Relaxed point defects in Zr2VAl3 (Cmcm)

Each is one defect in a periodic cell, named by the atoms that it adds and removes. Nearby atoms may have rearranged, and its site needn't be the most stable one. Unless it was free, the lattice is the bulk crystal's, which may come from another functional.

One Zr vacancy (Al24V8Zr15, net moment 2.3 μB), relaxed in r2SCAN:
47
Lattice="-5.337 0 -8.6951 -5.337 0 8.6951 5.337 9.2513 0" pbc="T T T"
Al -3.948 0.76 -6.511
V -2.623 3.082 -6.513
Al -1.277 5.436 -6.52
V 0 7.703 -6.512
Zr -5.337 3.065 -5.039
Zr -2.658 7.684 -4.906
Al -2.667 4.633 -4.359
Al 0 9.249 -4.345
Zr -2.684 1.581 -3.786
Zr 0 6.185 -3.76
V -5.337 1.543 -2.175
Al -6.618 3.829 -2.196
Al -4.056 3.829 -2.196
Al -1.3 3.826 -2.222
V -2.655 6.168 -2.176
Al -3.95 8.457 -2.182
Al -1.381 8.461 -2.157
Al 1.381 8.461 -2.157
Zr -5.337 6.199 -0.581
Zr -8.079 1.6 -0.543
Zr -2.595 1.6 -0.543
Zr 0 6.034 -0.514
Al -5.337 0.001 -0.011
Al -7.944 4.642 -0.007
Al -2.73 4.642 -0.007
Al -5.337 9.227 -0.001
Zr -5.337 3.053 0.549
Zr -2.673 7.678 0.567
Zr 2.673 7.678 0.567
V 0 7.707 2.148
Al -6.725 0.778 2.161
Al -3.949 0.778 2.161
Al -1.389 0.76 2.184
V -2.714 3.082 2.182
Al -4.06 5.436 2.175
Al -1.313 5.461 2.192
Al 1.313 5.461 2.192
Zr -5.337 3.045 3.751
Zr -2.679 7.684 3.789
Al -2.669 4.633 4.336
Al 0 9.233 4.326
Zr -2.653 1.581 4.909
Zr 0 6.197 4.894
V -5.337 1.535 6.457
Al -4.037 3.826 6.473
V -2.682 6.168 6.519
Al -1.387 8.457 6.513

One V vacancy (Al24V7Zr16, net moment 5.2 μB), relaxed in r2SCAN:
47
Lattice="-5.337 0 -8.6951 -5.337 0 8.6951 5.337 9.2513 0" pbc="T T T"
Al -3.95 0.778 -6.521
V -2.686 3.081 -6.521
Al -1.289 5.41 -6.521
V 0 7.701 -6.521
Zr -5.337 3.079 -4.93
Zr -2.634 7.664 -4.901
Al -2.68 4.629 -4.356
Al 0 9.245 -4.344
Zr -2.66 1.556 -3.792
Zr 0 6.192 -3.781
V -5.337 1.55 -2.184
Al -6.624 3.834 -2.17
Al -4.05 3.834 -2.17
Al -1.287 3.834 -2.177
V -2.668 6.173 -2.174
Al -3.958 8.457 -2.185
Al -1.379 8.457 -2.163
Al 1.379 8.457 -2.163
Zr -7.997 1.556 -0.556
Zr -2.677 1.556 -0.556
Zr -5.337 6.192 -0.567
Zr 0 6.191 -0.593
Al -2.657 4.629 0.009
Al 2.657 4.629 0.009
Al -5.337 9.245 -0.003
Al 0 9.223 0.03
Zr -5.337 3.023 0.576
Zr 0 3.079 0.582
Zr -2.703 7.664 0.554
Zr 2.703 7.664 0.554
Al -6.709 0.807 2.174
Al -3.965 0.807 2.174
Al -1.387 0.778 2.174
V -2.651 3.081 2.174
Al -4.048 5.41 2.174
Al -1.276 5.49 2.174
Al 1.276 5.49 2.174
Zr -5.337 3.023 3.772
Zr -2.703 7.664 3.794
Al -2.657 4.629 4.339
Al 0 9.223 4.318
Zr -2.677 1.556 4.903
Zr 0 6.191 4.94
V -5.337 1.55 6.531
Al -4.05 3.834 6.518
V -2.668 6.173 6.521
Al -1.379 8.457 6.511

One Al vacancy (Al23V8Zr16), relaxed in r2SCAN:
47
Lattice="-5.337 0 -8.6951 -5.337 0 8.6951 5.337 9.2513 0" pbc="T T T"
Al -3.968 0.795 -6.598
V 0 7.744 -6.634
V -2.662 3.076 -6.519
Al -1.282 5.432 -6.533
Zr -5.337 3.046 -4.928
Zr -2.666 7.689 -4.927
Al -5.337 0.013 -4.389
Al -2.657 4.626 -4.348
Zr -2.666 1.563 -3.768
Zr 0 6.201 -3.789
V -5.337 1.55 -2.182
Al -6.621 3.84 -2.178
Al -4.053 3.84 -2.178
Al -1.282 3.82 -2.163
V -2.662 6.176 -2.176
Al -1.386 8.465 -2.193
Al 1.386 8.465 -2.193
Al -3.968 8.456 -2.098
Zr -7.942 1.583 -0.567
Zr -2.732 1.583 -0.567
Zr -5.337 6.186 -0.58
Zr 0 6.201 -0.565
Al -5.337 0 0
Al -2.668 4.626 0
Al 2.668 4.626 0
Zr -5.337 3.051 0.565
Zr 0 3.066 0.579
Zr -2.605 7.669 0.567
Zr 2.605 7.669 0.567
Al -1.369 0.795 2.097
Al -6.723 0.787 2.193
Al -3.951 0.787 2.193
V -2.675 3.076 2.176
Al -4.055 5.432 2.162
Al -1.284 5.412 2.178
Al 1.284 5.412 2.178
V 0 7.701 2.181
Zr -5.337 3.05 3.789
Zr -2.671 7.689 3.768
Al -2.68 4.626 4.347
Al 0 9.238 4.389
Zr -2.671 1.563 4.927
Zr 0 6.205 4.928
Al -4.055 3.82 6.533
V -2.675 6.176 6.519
V -5.337 1.508 6.634
Al -1.369 8.456 6.597
